Relaxed structures from a DFT study of interstitial Cl at the 1/2⟨110⟩ edge dislocation in Ir (Fm-3m)

They can include metastable forms and reference structures, such as a clean host or a free molecule. Learned potentials proposed many of the starting structures, and made any amorphous part.

The defect in the perfect supercell (ClIr288), relaxed in PBEsol with the first 44 atoms held:
289
Lattice="21.6691 0 0 10.8345 19.9043 0 0 0 9.383" pbc="T T T"
Ir 10.835 6.635 0
Ir 13.543 6.635 0
Ir 21.669 13.27 0
Ir 24.378 13.27 0
Ir 12.189 2.212 0.782
Ir 9.48 8.846 0.782
Ir 12.189 8.846 0.782
Ir 14.898 8.846 0.782
Ir 23.023 15.481 0.782
Ir 12.189 0 2.346
Ir 12.189 6.635 2.346
Ir 20.315 13.27 2.346
Ir 23.023 13.27 2.346
Ir 25.732 13.27 2.346
Ir 10.835 8.846 3.128
Ir 13.543 8.846 3.128
Ir 21.669 15.481 3.128
Ir 24.378 15.481 3.128
Ir 12.189 4.423 3.91
Ir 6.772 11.058 3.91
Ir 17.606 11.058 3.91
Ir 23.023 17.693 3.91
Ir 10.835 6.635 4.692
Ir 13.543 6.635 4.692
Ir 21.669 13.27 4.692
Ir 24.378 13.27 4.692
Ir 12.189 2.212 5.473
Ir 9.48 8.846 5.473
Ir 12.189 8.846 5.473
Ir 14.898 8.846 5.473
Ir 23.023 15.481 5.473
Ir 12.189 0 7.037
Ir 12.189 6.635 7.037
Ir 20.315 13.27 7.037
Ir 23.023 13.27 7.037
Ir 25.732 13.27 7.037
Ir 10.835 8.846 7.819
Ir 13.543 8.846 7.819
Ir 21.669 15.481 7.819
Ir 24.378 15.481 7.819
Ir 12.189 4.423 8.601
Ir 6.772 11.058 8.601
Ir 17.606 11.058 8.601
Ir 23.023 17.693 8.601
Ir 10.842 0 0.001
Ir 13.535 0 -0.001
Ir 8.131 6.641 0.002
Ir 16.246 6.641 0.001
Ir 5.43 6.651 0
Ir 18.948 6.651 0
Ir 21.663 6.655 0.001
Ir 24.384 6.657 0.002
Ir 8.122 13.263 0
Ir 10.833 13.261 0.003
Ir 13.545 13.261 0.003
Ir 16.256 13.263 0
Ir 18.962 13.268 0
Ir 27.085 13.268 0
Ir 18.982 19.9 0.004
Ir 27.066 19.9 0.004
Ir 32.312 19.748 0.099
Ir 13.732 19.752 0.098
Ir 4.096 2.221 0.793
Ir 6.799 2.216 0.78
Ir 9.491 2.212 0.781
Ir 14.887 2.213 0.782
Ir 17.58 2.216 0.781
Ir 20.283 2.223 0.792
Ir 6.778 8.856 0.785
Ir 17.601 8.856 0.784
Ir 20.311 8.857 0.78
Ir 23.024 8.856 0.779
Ir 25.737 8.857 0.781
Ir 9.473 15.461 0.784
Ir 12.188 15.46 0.787
Ir 14.905 15.461 0.785
Ir 17.613 15.474 0.783
Ir 20.318 15.479 0.781
Ir 25.728 15.479 0.782
Ir 28.434 15.475 0.783
Ir 1.356 2.37 0.988
Ir 5.435 4.437 1.567
Ir 8.134 4.427 1.565
Ir 10.838 4.425 1.565
Ir 13.541 4.424 1.564
Ir 16.244 4.428 1.565
Ir 18.943 4.438 1.567
Ir 2.74 4.476 1.578
Ir 21.639 4.474 1.578
Ir 8.128 11.059 1.566
Ir 10.834 11.054 1.566
Ir 13.543 11.054 1.567
Ir 16.25 11.059 1.566
Ir 18.96 11.06 1.563
Ir 21.669 11.066 1.56
Ir 24.378 11.066 1.56
Ir 27.087 11.061 1.563
Ir 10.832 17.641 1.591
Ir 13.547 17.641 1.59
Ir 16.269 17.68 1.566
Ir 18.969 17.688 1.565
Ir 21.672 17.692 1.563
Ir 24.375 17.692 1.564
Ir 27.078 17.688 1.565
Ir 29.778 17.68 1.566
Ir 9.489 -0.001 2.345
Ir 14.888 -0.001 2.346
Ir 17.584 -0.001 2.348
Ir 6.779 6.644 2.347
Ir 9.483 6.637 2.346
Ir 14.894 6.637 2.347
Ir 17.599 6.643 2.347
Ir 4.071 6.656 2.349
Ir 20.308 6.655 2.348
Ir 23.024 6.66 2.347
Ir 9.479 13.26 2.349
Ir 14.899 13.261 2.35
Ir 17.609 13.266 2.346
Ir 28.438 13.267 2.346
Ir 17.627 19.902 2.349
Ir 12.189 13.259 2.351
Ir 12.189 19.894 2.353
Ir 14.937 19.898 2.38
Ir 31.11 19.899 2.38
Ir 5.441 2.217 3.129
Ir 8.137 2.214 3.125
Ir 10.838 2.212 3.128
Ir 13.54 2.212 3.128
Ir 16.241 2.214 3.126
Ir 18.936 2.219 3.128
Ir 8.128 8.848 3.128
Ir 16.249 8.848 3.128
Ir 5.424 8.858 3.128
Ir 18.955 8.858 3.128
Ir 21.668 8.863 3.121
Ir 24.381 8.863 3.122
Ir 10.828 15.462 3.134
Ir 13.548 15.462 3.133
Ir 16.26 15.469 3.129
Ir 18.964 15.478 3.128
Ir 27.083 15.478 3.128
Ir 29.788 15.47 3.129
Ir 2.743 2.218 3.161
Ir 21.634 2.218 3.161
Ir 4.08 4.442 3.909
Ir 6.782 4.429 3.909
Ir 9.485 4.425 3.909
Ir 14.893 4.425 3.909
Ir 17.596 4.429 3.909
Ir 20.299 4.444 3.909
Ir 23.024 4.445 3.909
Ir 9.479 11.053 3.912
Ir 12.189 11.052 3.912
Ir 14.898 11.053 3.912
Ir 20.314 11.063 3.907
Ir 23.024 11.064 3.907
Ir 25.733 11.063 3.907
Ir 12.188 17.671 3.91
Ir 14.914 17.672 3.91
Ir 17.617 17.687 3.909
Ir 20.32 17.692 3.91
Ir 25.727 17.691 3.91
Ir 28.43 17.686 3.91
Ir 31.133 17.674 3.91
Ir 10.837 0 4.691
Ir 13.54 -0.001 4.691
Ir 5.425 6.646 4.69
Ir 8.13 6.638 4.691
Ir 16.248 6.638 4.691
Ir 18.952 6.647 4.69
Ir 21.664 6.654 4.686
Ir 24.384 6.654 4.685
Ir 8.119 13.258 4.691
Ir 10.832 13.253 4.697
Ir 13.545 13.254 4.698
Ir 16.258 13.258 4.691
Ir 18.963 13.268 4.691
Ir 27.084 13.269 4.691
Ir 13.578 19.898 4.658
Ir 16.276 19.897 4.69
Ir 18.971 19.902 4.693
Ir 27.076 19.902 4.694
Ir 29.771 19.899 4.69
Ir 32.469 19.898 4.658
Ir 4.102 2.217 5.439
Ir 20.275 2.218 5.439
Ir 1.354 2.222 5.466
Ir 6.794 2.212 5.471
Ir 9.489 2.213 5.473
Ir 14.888 2.213 5.474
Ir 17.585 2.214 5.47
Ir 6.774 8.849 5.473
Ir 17.604 8.85 5.473
Ir 20.313 8.855 5.47
Ir 23.024 8.857 5.469
Ir 25.734 8.856 5.47
Ir 9.472 15.46 5.47
Ir 12.188 15.456 5.472
Ir 14.905 15.461 5.471
Ir 17.613 15.473 5.472
Ir 20.318 15.48 5.472
Ir 25.729 15.48 5.473
Ir 28.434 15.472 5.472
Ir 2.712 4.475 6.229
Ir 21.666 4.475 6.229
Ir 10.803 17.641 6.241
Ir 13.573 17.642 6.241
Ir 5.434 4.436 6.253
Ir 8.134 4.428 6.254
Ir 10.837 4.424 6.255
Ir 13.54 4.425 6.256
Ir 16.243 4.428 6.254
Ir 18.943 4.436 6.253
Ir 8.126 11.055 6.257
Ir 10.834 11.051 6.26
Ir 13.543 11.051 6.259
Ir 16.252 11.056 6.256
Ir 18.962 11.057 6.253
Ir 21.669 11.062 6.252
Ir 24.378 11.062 6.253
Ir 27.085 11.057 6.253
Ir 16.269 17.678 6.253
Ir 18.968 17.688 6.255
Ir 21.672 17.692 6.255
Ir 24.375 17.692 6.255
Ir 27.078 17.689 6.254
Ir 29.777 17.68 6.252
Ir 12.188 19.747 6.832
Ir 9.49 -0.001 7.037
Ir 14.886 -0.001 7.038
Ir 6.778 6.641 7.036
Ir 9.484 6.637 7.037
Ir 14.894 6.637 7.038
Ir 17.6 6.642 7.036
Ir 4.07 6.655 7.035
Ir 20.308 6.655 7.034
Ir 23.024 6.656 7.032
Ir 9.476 13.259 7.038
Ir 12.189 13.26 7.04
Ir 14.902 13.259 7.039
Ir 17.612 13.26 7.035
Ir 28.435 13.26 7.034
Ir 14.929 19.893 7.027
Ir 17.633 19.901 7.038
Ir 28.413 19.901 7.038
Ir 31.116 19.895 7.027
Ir 2.9 2.367 7.721
Ir 21.479 2.366 7.72
Ir 5.482 2.213 7.823
Ir 8.147 2.216 7.815
Ir 10.843 2.212 7.82
Ir 13.536 2.212 7.819
Ir 16.23 2.216 7.815
Ir 18.895 2.215 7.825
Ir 8.128 8.847 7.819
Ir 16.25 8.848 7.819
Ir 5.422 8.853 7.819
Ir 18.956 8.853 7.819
Ir 21.668 8.855 7.816
Ir 24.379 8.855 7.816
Ir 10.828 15.459 7.817
Ir 13.549 15.46 7.818
Ir 16.264 15.465 7.819
Ir 18.966 15.476 7.818
Ir 27.081 15.475 7.817
Ir 29.782 15.465 7.819
Cl 1.353 1.107 8.601
Ir 6.791 4.433 8.603
Ir 9.488 4.426 8.602
Ir 14.89 4.425 8.601
Ir 17.587 4.435 8.603
Ir 4.096 4.475 8.617
Ir 20.281 4.475 8.616
Ir 23.025 4.459 8.601
Ir 9.479 11.054 8.604
Ir 12.189 11.053 8.604
Ir 14.898 11.055 8.604
Ir 20.314 11.061 8.598
Ir 23.023 11.063 8.598
Ir 25.733 11.062 8.599
Ir 14.931 17.642 8.586
Ir 31.116 17.641 8.585
Ir 12.187 17.657 8.601
Ir 17.625 17.681 8.599
Ir 20.323 17.691 8.601
Ir 25.724 17.69 8.6
Ir 28.422 17.683 8.599
Ir 18.896 -0.002 9.378
Ir 16.317 19.901 9.377

The defect in the perfect supercell (ClIr288), relaxed in PBEsol with the first 48 atoms held:
289
Lattice="21.6691 0 0 10.8345 19.9043 0 0 0 9.383" pbc="T T T"
Ir 10.835 0 0
Ir 10.835 6.635 0
Ir 18.96 13.27 0
Ir 21.669 13.27 0
Ir 24.378 13.27 0
Ir 9.48 8.846 0.782
Ir 12.189 8.846 0.782
Ir 10.835 4.423 1.564
Ir 16.252 11.058 1.564
Ir 18.96 11.058 1.564
Ir 24.378 11.058 1.564
Ir 27.086 11.058 1.564
Ir 21.669 17.693 1.564
Ir 9.48 6.635 2.346
Ir 12.189 6.635 2.346
Ir 20.315 13.27 2.346
Ir 23.023 13.27 2.346
Ir 10.835 2.212 3.128
Ir 8.126 8.846 3.128
Ir 10.835 8.846 3.128
Ir 13.543 8.846 3.128
Ir 21.669 15.481 3.128
Ir 17.606 11.058 3.91
Ir 25.732 11.058 3.91
Ir 10.835 0 4.692
Ir 10.835 6.635 4.692
Ir 18.96 13.27 4.692
Ir 21.669 13.27 4.692
Ir 24.378 13.27 4.692
Ir 9.48 8.846 5.473
Ir 12.189 8.846 5.473
Ir 10.835 4.423 6.255
Ir 16.252 11.058 6.255
Ir 18.96 11.058 6.255
Ir 24.378 11.058 6.255
Ir 27.086 11.058 6.255
Ir 21.669 17.693 6.255
Ir 9.48 6.635 7.037
Ir 12.189 6.635 7.037
Ir 20.315 13.27 7.037
Ir 23.023 13.27 7.037
Ir 10.835 2.212 7.819
Ir 8.126 8.846 7.819
Ir 10.835 8.846 7.819
Ir 13.543 8.846 7.819
Ir 21.669 15.481 7.819
Ir 17.606 11.058 8.601
Ir 25.732 11.058 8.601
Ir 5.424 6.64 0.002
Ir 8.13 6.638 0.002
Ir 13.54 6.638 0.002
Ir 16.245 6.64 0.002
Ir 18.938 6.677 0.009
Ir 21.67 6.664 0.006
Ir 24.399 6.678 0.01
Ir 8.125 13.263 0.005
Ir 10.834 13.26 0.006
Ir 13.545 13.263 0.006
Ir 16.255 13.265 0.001
Ir 27.084 13.265 0.002
Ir 13.569 19.893 0.011
Ir 29.77 19.894 0.013
Ir 10.832 19.762 0.387
Ir 1.359 2.225 0.8
Ir 4.07 2.213 0.78
Ir 6.781 2.215 0.783
Ir 9.483 2.213 0.782
Ir 12.186 2.213 0.782
Ir 14.888 2.215 0.785
Ir 17.6 2.214 0.781
Ir 20.31 2.226 0.801
Ir 6.774 8.847 0.783
Ir 14.895 8.847 0.783
Ir 17.596 8.863 0.786
Ir 20.311 8.86 0.781
Ir 23.027 8.86 0.782
Ir 25.743 8.863 0.786
Ir 9.476 15.462 0.794
Ir 12.195 15.462 0.792
Ir 14.906 15.47 0.786
Ir 17.612 15.477 0.781
Ir 20.318 15.48 0.781
Ir 23.022 15.48 0.782
Ir 25.728 15.477 0.782
Ir 28.434 15.47 0.786
Ir 2.719 4.437 1.571
Ir 5.425 4.426 1.566
Ir 8.129 4.426 1.563
Ir 13.54 4.426 1.563
Ir 16.245 4.427 1.565
Ir 18.952 4.438 1.572
Ir 21.669 4.435 1.57
Ir 8.126 11.053 1.568
Ir 10.835 11.052 1.567
Ir 13.543 11.054 1.568
Ir 21.669 11.068 1.559
Ir 10.837 17.581 1.634
Ir 13.557 17.678 1.569
Ir 16.269 17.687 1.561
Ir 18.968 17.691 1.562
Ir 24.371 17.691 1.563
Ir 27.071 17.687 1.561
Ir 29.783 17.677 1.571
Ir 6.787 0 2.34
Ir 9.486 0.001 2.344
Ir 12.184 0.001 2.344
Ir 14.882 0 2.342
Ir 4.07 6.642 2.347
Ir 6.775 6.637 2.347
Ir 14.894 6.636 2.348
Ir 17.599 6.643 2.348
Ir 20.313 6.649 2.346
Ir 23.026 6.649 2.347
Ir 14.901 13.263 2.349
Ir 17.611 13.265 2.344
Ir 25.728 13.265 2.345
Ir 28.438 13.262 2.349
Ir 14.936 19.898 2.325
Ir 28.403 19.899 2.327
Ir 1.428 0 2.444
Ir 20.24 -0.001 2.445
Ir 9.479 13.258 2.353
Ir 12.19 13.258 2.353
Ir 2.726 2.218 3.135
Ir 5.432 2.217 3.124
Ir 8.133 2.214 3.126
Ir 13.537 2.213 3.127
Ir 16.238 2.218 3.126
Ir 18.942 2.218 3.135
Ir 21.67 2.214 3.144
Ir 5.42 8.848 3.128
Ir 16.25 8.848 3.129
Ir 18.959 8.853 3.127
Ir 21.67 8.869 3.116
Ir 24.38 8.854 3.127
Ir 13.552 15.466 3.132
Ir 16.263 15.469 3.124
Ir 18.965 15.479 3.126
Ir 24.374 15.479 3.126
Ir 27.076 15.47 3.125
Ir 29.785 15.466 3.131
Ir 10.834 15.437 3.161
Ir 4.07 4.43 3.907
Ir 6.775 4.427 3.911
Ir 9.482 4.425 3.909
Ir 12.187 4.425 3.909
Ir 14.894 4.427 3.912
Ir 17.598 4.43 3.909
Ir 20.308 4.439 3.906
Ir 23.032 4.44 3.906
Ir 9.479 11.05 3.914
Ir 12.19 11.05 3.914
Ir 6.771 11.055 3.911
Ir 14.897 11.054 3.911
Ir 20.314 11.065 3.906
Ir 23.024 11.065 3.907
Ir 12.199 17.672 3.929
Ir 14.926 17.671 3.9
Ir 17.621 17.687 3.906
Ir 20.319 17.692 3.908
Ir 23.02 17.692 3.908
Ir 25.717 17.687 3.906
Ir 28.413 17.672 3.901
Ir 31.139 17.673 3.926
Ir 13.647 19.897 4.632
Ir 29.694 19.901 4.635
Ir 5.455 -0.001 4.683
Ir 8.143 0 4.689
Ir 13.528 0 4.691
Ir 16.213 -0.002 4.682
Ir 5.423 6.639 4.692
Ir 8.128 6.636 4.692
Ir 13.541 6.636 4.692
Ir 16.246 6.639 4.692
Ir 18.953 6.646 4.691
Ir 24.384 6.646 4.69
Ir 21.67 6.677 4.669
Ir 10.834 13.247 4.708
Ir 8.123 13.258 4.697
Ir 13.546 13.258 4.697
Ir 16.263 13.254 4.688
Ir 27.076 13.252 4.687
Ir 10.835 19.893 4.707
Ir 1.369 2.228 5.475
Ir 4.08 2.22 5.476
Ir 6.785 2.217 5.47
Ir 9.484 2.214 5.472
Ir 12.185 2.213 5.472
Ir 14.885 2.217 5.471
Ir 17.589 2.222 5.476
Ir 20.3 2.228 5.476
Ir 6.773 8.847 5.474
Ir 14.896 8.848 5.475
Ir 17.604 8.851 5.471
Ir 20.314 8.859 5.469
Ir 23.025 8.859 5.468
Ir 25.735 8.85 5.472
Ir 14.926 15.443 5.465
Ir 28.412 15.442 5.465
Ir 9.474 15.457 5.481
Ir 12.196 15.458 5.481
Ir 17.616 15.473 5.471
Ir 20.318 15.479 5.472
Ir 23.02 15.479 5.473
Ir 25.723 15.472 5.471
Ir 21.669 4.53 6.184
Ir 13.612 17.588 6.231
Ir 29.725 17.585 6.229
Ir 2.72 4.437 6.256
Ir 5.428 4.431 6.257
Ir 8.13 4.426 6.256
Ir 13.539 4.426 6.255
Ir 16.241 4.431 6.258
Ir 18.951 4.437 6.256
Ir 10.835 11.049 6.262
Ir 8.125 11.052 6.259
Ir 13.544 11.054 6.259
Ir 21.669 11.063 6.252
Ir 10.834 17.673 6.257
Ir 16.282 17.677 6.253
Ir 18.974 17.689 6.252
Ir 24.364 17.689 6.253
Ir 27.058 17.678 6.253
Ir 12.528 19.768 6.866
Ir 30.81 19.762 6.87
Ir 6.824 -0.002 7.03
Ir 9.497 0 7.037
Ir 12.174 0 7.035
Ir 17.471 0.001 7.048
Ir 4.071 6.646 7.035
Ir 6.777 6.638 7.039
Ir 14.893 6.638 7.039
Ir 17.598 6.646 7.035
Ir 20.308 6.663 7.033
Ir 23.031 6.663 7.033
Ir 9.48 13.258 7.045
Ir 12.189 13.258 7.047
Ir 14.901 13.261 7.041
Ir 17.61 13.267 7.038
Ir 25.729 13.267 7.038
Ir 28.437 13.261 7.041
Ir 15.034 19.902 7.046
Ir 25.68 19.901 7.032
Cl 21.67 0.559 7.826
Ir 2.728 2.227 7.819
Ir 5.437 2.218 7.821
Ir 8.134 2.215 7.819
Ir 13.536 2.215 7.82
Ir 16.231 2.219 7.821
Ir 18.939 2.227 7.819
Ir 21.671 2.624 7.823
Ir 5.42 8.849 7.819
Ir 16.25 8.85 7.819
Ir 18.956 8.858 7.818
Ir 21.669 8.86 7.818
Ir 24.382 8.859 7.819
Ir 10.834 15.476 7.827
Ir 13.555 15.463 7.825
Ir 16.262 15.473 7.822
Ir 18.966 15.478 7.818
Ir 24.372 15.478 7.818
Ir 27.075 15.473 7.822
Ir 29.784 15.461 7.824
Ir 4.077 4.438 8.602
Ir 6.778 4.427 8.604
Ir 9.484 4.426 8.602
Ir 12.185 4.425 8.601
Ir 14.891 4.427 8.603
Ir 17.591 4.438 8.602
Ir 20.248 4.528 8.641
Ir 23.089 4.53 8.64
Ir 6.771 11.054 8.604
Ir 9.479 11.054 8.606
Ir 12.191 11.054 8.606
Ir 14.898 11.054 8.604
Ir 20.314 11.064 8.599
Ir 23.024 11.064 8.6
Ir 12.204 17.672 8.616
Ir 14.915 17.682 8.608
Ir 17.621 17.686 8.6
Ir 20.32 17.691 8.6
Ir 23.02 17.691 8.6
Ir 25.718 17.686 8.599
Ir 28.424 17.682 8.606
Ir 31.134 17.673 8.615
Ir 8.138 0 9.382
Ir 13.532 0 9.381
Ir 16.286 19.901 9.376
Ir 27.052 19.901 9.378
